Relaxed crystal structures

BaCo2(AsO4)2 (P-3), relaxed in r2SCAN+U:
{"group": "P-3", "cell": {"a": 5.517, "c": 8.272}, "sites": [["Ba", "1a", 0, 0, 0], ["Co", "2d", "1/3", "2/3", 0.2969], ["As", "2d", "1/3", "2/3", 0.7261], ["O", "2d", "1/3", "2/3", 0.5271], ["O", "6g", 0.0245, 0.4096, 0.8022]]}

RaCo2(PO4)2 (P-3), relaxed in r2SCAN+U:
{"group": "P-3", "cell": {"a": 5.391, "c": 8.199}, "sites": [["Ra", "1a", 0, 0, 0], ["Co", "2d", "1/3", "2/3", 0.311], ["P", "2d", "1/3", "2/3", 0.727], ["O", "2d", "1/3", "2/3", 0.5434], ["O", "6g", 0.0363, 0.4438, 0.7958]]}

SrCo2(AsO4)2 (P-3), relaxed in r2SCAN+U:
{"group": "P-3", "cell": {"a": 5.432, "c": 7.962}, "sites": [["Sr", "1a", 0, 0, 0], ["Co", "2d", "1/3", "2/3", 0.288], ["As", "2d", "1/3", "2/3", 0.7335], ["O", "2d", "1/3", "2/3", 0.5269], ["O", "6g", 0.0271, 0.3912, 0.8109]]}

SrCo2(PO4)2 (P-3), relaxed in r2SCAN+U:
{"group": "P-3", "cell": {"a": 5.247, "c": 7.842}, "sites": [["Sr", "1a", 0, 0, 0], ["Co", "2d", "1/3", "2/3", 0.3005], ["P", "2d", "1/3", "2/3", 0.7351], ["O", "2d", "1/3", "2/3", 0.5433], ["O", "6g", 0.0418, 0.4087, 0.8056]]}
